Relaxed structures from a DFT study of interstitial Cl in amorphous In-Ga-Zn oxide (In:Ga:Zn = 2:1:1)

They can include metastable forms and reference structures, such as a clean host or a free molecule. Learned potentials proposed many of the starting structures, and made any amorphous part.

A periodic cell (ClGa18In36O99Zn18, charge -1), relaxed in r2SCAN:
172
Lattice="13.0108 0 0 0 13.0108 0 0 0 13.0108" pbc="T T T"
In 12.245 0.595 0.145
O 7.272 3.43 0.147
Zn 8.051 5.196 0.247
Zn 5.195 6.301 0.184
O 5.829 10.402 0.215
O 8.923 6.965 0.279
O 11.673 6.854 0.426
Zn 4.307 3.22 0.666
Zn 10.551 11.067 0.696
O 5.377 1.458 0.831
O 12.826 4.074 0.783
In 1.339 10.697 0.76
Ga 7.235 1.729 0.925
Ga 0.217 5.857 1.119
O 6.393 7.553 1.086
O 3.232 9.808 1.274
O 9.662 4.775 1.415
O 4.533 4.966 1.354
Zn 2.462 7.862 1.419
Zn 11.036 3.341 1.508
O 0.616 8.758 1.479
Zn 1.008 2.744 1.661
O 2.896 2.406 1.756
O 12.389 11.123 1.78
In 3.41 0.416 1.912
O 12.813 1.09 2.044
O 8.662 1.959 2.096
In 10.283 6.769 2.088
Zn 6.014 10.737 2.111
O 1.736 6.219 2.173
O 9.962 11.74 2.464
O 1.851 11.909 2.518
O 10.452 8.82 2.623
Cl 7.126 12.713 2.695
Zn 12.304 9.371 2.757
Ga 0.061 12.477 2.822
O 12.161 6.002 2.907
Zn 9.356 0.442 3.031
In 8.635 3.861 2.969
In 7.001 7.714 3.035
O 4.536 12.027 2.973
Ga 4.988 4.892 3.113
O 7.684 9.75 3.086
O 6.531 3.864 3.164
Ga 9.451 10.202 3.348
O 5.238 9.38 3.358
In 3.266 10.345 3.391
O 10.687 3.184 3.495
O 0.96 3.408 3.525
O 8.587 6.348 3.495
O 5.393 6.585 3.82
O 2.701 8.259 3.826
In 0.894 6.961 3.908
O 2.951 1.011 4.232
Ga 2.507 2.841 4.275
In 12.261 4.308 4.284
O 3.909 4.084 4.376
O 12.978 8.735 4.511
O 12.897 12.378 4.608
Ga 4.166 7.657 4.72
Ga 6.366 9.861 4.79
Zn 6.558 3.126 4.911
In 4.709 12.916 4.986
O 9.62 0.591 5.109
O 8.532 3.868 5.122
O 9.864 10.561 5.151
Zn 1.742 12.73 5.218
Ga 8.834 5.797 5.274
O 6.338 1.274 5.386
O 3.192 11.287 5.356
O 7.52 8.578 5.459
O 6.324 11.512 5.539
O 0.358 5.687 5.615
O 10.618 5.839 5.562
In 10.103 2.59 5.797
O 4.975 8.968 5.837
In 11.272 12.011 5.787
In 7.819 12.878 6.002
O 12.037 3.147 6.088
O 2.251 3.049 6.171
Ga 0.427 9.088 6.226
O 4.014 6.569 6.269
O 5.83 3.761 6.588
In 3.819 4.481 6.607
O 7.636 6.158 6.552
Ga 11.887 6.316 6.745
In 8.856 9.495 6.766
O 2.145 8.929 6.862
O 12.461 10.512 6.944
O 1.22 0.079 7.01
O 4.205 0.436 7.042
In 6.036 7.486 7.067
In 0.62 3.992 7.248
In 3.846 10.231 7.151
O 12.787 7.765 7.389
O 8.712 11.511 7.483
O 11.239 0.121 7.596
In 5.539 1.906 7.588
In 2.527 1.434 7.84
O 9.201 2.925 7.768
O 10.098 8.253 7.846
O 7.226 0.683 7.934
In 7.269 4.664 7.965
In 2.847 7.295 8.026
O 2.311 5.261 8.057
O 12.027 5.165 8.244
O 7.374 8.671 8.281
In 0.705 11.604 8.283
O 3.863 3.006 8.436
O 4.588 8.525 8.459
O 5.744 5.965 8.571
O 5.414 11.016 8.625
Ga 10.016 12.247 8.625
O 0.946 2.502 8.692
Zn 12.384 1.345 8.845
In 11.794 8.937 8.843
O 2.691 10.939 8.853
Ga 8.257 1.89 9.034
Zn 8.734 7.366 8.974
Zn 7.096 12.078 9.011
O 6.62 2.956 9.159
O 8.79 5.476 9.191
In 10.303 4.048 9.342
Ga 6.107 9.403 9.469
O 10.736 10.807 9.523
O 0.316 10.082 9.702
O 9.064 0.311 9.764
In 2.901 4.1 9.923
Ga 4.184 11.772 9.875
O 0.13 12.844 9.879
O 3.278 0.441 9.977
Zn 12.822 5.898 9.989
O 2.153 7.826 9.955
O 11.342 2.363 10.106
Ga 2.103 9.668 10.291
O 7.584 10.686 10.294
Zn 5.536 6.593 10.353
O 11.971 7.587 10.503
O 8.663 2.884 10.628
O 1.028 4.576 10.669
O 9.008 8.052 10.825
O 5.72 12.626 10.777
O 3.809 5.72 10.864
O 11.187 4.974 11.04
O 5.984 8.409 11.035
In 9.54 10.056 11.032
Zn 12.231 11.349 11.048
O 3.779 10.352 11.076
In 6.61 3.647 11.187
In 1.673 0.326 11.305
Ga 2.584 6.89 11.536
In 9.654 1.297 11.618
O 4.516 3.056 11.571
In 12.541 3.422 11.667
In 10.354 6.706 11.742
O 6.583 5.664 11.809
In 4.641 1.001 11.85
O 1.525 9.477 12.04
O 11.331 9.878 12.226
In 7.102 11.7 12.158
O 10.71 12.515 12.206
O 0.755 1.865 12.298
In 12.825 8.369 12.432
O 0.487 12.045 12.437
O 1.103 6.63 12.547
O 7.848 0.583 12.578
In 7.494 8.389 12.557
Ga 4.255 9.556 12.694
O 3.776 7.708 12.788
O 3.158 12.951 12.845
O 10.979 2.283 12.908
O 8.57 10.281 12.877

A periodic cell (ClGa18In36O99Zn18, charge -1), relaxed in HSE06:
172
Lattice="13.0108 0 0 0 13.0108 0 0 0 13.0108" pbc="T T T"
In 12.249 0.616 0.126
O 7.302 3.391 0.136
Zn 8.058 5.165 0.246
Zn 5.193 6.305 0.199
O 5.789 10.443 0.225
O 8.935 6.929 0.257
O 11.674 6.856 0.429
Zn 4.325 3.203 0.669
Zn 10.566 11.076 0.701
O 5.389 1.431 0.841
O 12.831 4.076 0.767
In 1.321 10.7 0.77
Ga 7.241 1.697 0.92
Ga 0.212 5.859 1.113
O 6.415 7.559 1.068
O 3.208 9.813 1.282
O 9.645 4.771 1.449
O 4.56 4.95 1.362
Zn 2.438 7.875 1.408
Zn 11.035 3.353 1.486
O 0.597 8.769 1.467
Zn 1.016 2.745 1.662
O 2.904 2.391 1.757
O 12.389 11.13 1.804
In 3.411 0.409 1.916
O 12.822 1.087 2.018
O 8.648 1.927 2.11
In 10.276 6.761 2.093
Zn 6.01 10.743 2.117
O 1.715 6.235 2.175
O 9.94 11.709 2.465
O 1.851 11.91 2.52
O 10.45 8.801 2.636
Cl 7.116 12.7 2.713
Zn 12.297 9.369 2.764
Ga 0.07 12.492 2.823
O 12.153 5.994 2.902
In 8.645 3.816 2.977
In 6.991 7.718 3.015
O 4.522 12.043 2.994
Zn 9.344 0.41 3.055
Ga 5.004 4.896 3.119
O 7.686 9.729 3.124
O 6.553 3.887 3.192
O 5.241 9.4 3.365
Ga 9.454 10.18 3.367
In 3.274 10.351 3.399
O 10.7 3.174 3.479
O 0.97 3.408 3.524
O 8.579 6.387 3.494
O 5.382 6.606 3.795
O 2.701 8.268 3.832
In 0.885 6.964 3.902
O 2.955 1.018 4.251
Ga 2.518 2.842 4.271
In 12.266 4.299 4.257
O 3.914 4.088 4.369
O 12.996 8.732 4.513
O 12.889 12.417 4.606
Ga 4.163 7.663 4.721
Ga 6.371 9.87 4.798
Zn 6.567 3.127 4.931
In 4.709 12.923 5.001
O 9.604 0.596 5.128
O 8.554 3.865 5.115
O 9.895 10.555 5.163
Zn 1.744 12.73 5.228
Ga 8.82 5.804 5.258
O 6.34 1.274 5.392
O 3.201 11.286 5.368
O 7.519 8.614 5.512
O 6.329 11.526 5.535
O 0.344 5.689 5.59
O 10.593 5.876 5.563
In 10.107 2.584 5.796
O 4.972 8.97 5.833
In 11.293 11.998 5.797
In 7.807 12.893 6.023
O 12.027 3.169 6.061
O 2.256 3.075 6.165
Ga 0.432 9.078 6.232
O 4.021 6.57 6.262
O 7.585 6.137 6.506
O 5.809 3.76 6.599
In 3.816 4.494 6.585
Ga 11.885 6.311 6.723
In 8.859 9.521 6.784
O 2.146 8.907 6.867
O 12.503 10.524 6.936
O 1.246 0.072 7.029
O 4.208 0.481 7.04
In 6.05 7.51 7.061
In 0.61 3.993 7.217
In 3.836 10.214 7.154
O 12.75 7.773 7.376
O 8.709 11.527 7.485
O 11.252 0.09 7.598
In 5.535 1.927 7.611
In 2.527 1.454 7.827
O 9.242 2.89 7.764
O 10.092 8.308 7.876
O 7.211 0.695 7.951
In 7.235 4.695 7.964
O 2.309 5.28 8.03
In 2.876 7.298 8.026
O 12.032 5.162 8.218
O 7.375 8.666 8.293
In 0.719 11.606 8.293
O 4.591 8.533 8.445
O 3.848 3.016 8.454
O 5.741 5.999 8.566
O 5.406 11.01 8.639
Ga 10.017 12.242 8.63
O 0.943 2.516 8.652
Zn 12.395 1.34 8.856
In 11.8 8.939 8.853
O 2.691 10.921 8.853
Ga 8.268 1.896 9.023
Zn 8.746 7.371 8.976
Zn 7.08 12.085 9.024
O 6.638 2.985 9.148
O 8.802 5.468 9.126
In 10.297 4.043 9.326
Ga 6.113 9.4 9.468
O 10.732 10.809 9.54
O 0.315 10.079 9.696
O 9.077 0.321 9.758
In 2.856 4.139 9.873
Ga 4.177 11.758 9.886
O 0.146 12.838 9.883
O 3.273 0.418 9.997
Zn 12.8 5.895 9.96
O 2.174 7.826 9.953
O 11.351 2.386 10.088
Ga 2.099 9.661 10.294
O 7.593 10.688 10.292
Zn 5.53 6.575 10.365
O 11.98 7.592 10.508
O 8.658 2.866 10.626
O 1.009 4.58 10.657
O 9.034 8.04 10.828
O 5.713 12.61 10.793
O 3.788 5.705 10.86
O 11.172 4.978 11.02
O 6.009 8.397 11.024
In 9.539 10.046 11.033
O 3.767 10.344 11.084
Zn 12.234 11.348 11.054
In 6.611 3.621 11.195
In 1.677 0.319 11.318
Ga 2.586 6.894 11.537
In 9.636 1.285 11.623
O 4.567 3.017 11.596
In 12.529 3.425 11.648
In 10.377 6.707 11.746
O 6.575 5.634 11.812
In 4.645 0.977 11.867
O 1.506 9.492 12.04
O 11.326 9.878 12.228
In 7.093 11.67 12.154
O 10.717 12.528 12.222
O 0.738 1.866 12.259
In 12.824 8.374 12.435
In 7.516 8.343 12.526
O 0.485 12.053 12.451
O 7.856 0.541 12.585
O 1.11 6.647 12.555
Ga 4.237 9.572 12.71
O 3.776 7.717 12.785
O 10.971 2.287 12.886
O 8.539 10.237 12.852
O 3.151 12.967 12.857
